Relaxed point defects in NaSi2Pd3 (P6/mmm)

Each is one defect in a periodic cell, named by the atoms that it adds and removes. Nearby atoms may have rearranged, and its site needn't be the most stable one. Unless it was free, the lattice is the bulk crystal's, which may come from another functional.

One interstitial He atom (HeNa2Pd6Si4), relaxed in r2SCAN with the lattice free:
13
Lattice="-2.8364 -5.0132 0 -5.6727 0 0.0001 -0.0001 0.0001 -7.0511" pbc="T T T"
Si -5.74 -3.161 -6.926
Si -2.904 -2.095 -6.926
Na -5.74 -0.121 -6.633
Pd -2.904 -0.121 -5.521
Pd -7.158 -2.628 -4.918
Pd -4.322 -2.628 -4.918
Na -5.74 -0.121 -3.592
Si -5.74 -3.889 -3.395
Si -2.904 -1.367 -3.395
Pd -7.158 -2.628 -1.893
Pd -4.322 -2.628 -1.893
He -5.74 -0.121 -1.579
Pd -2.904 -0.121 -1.259
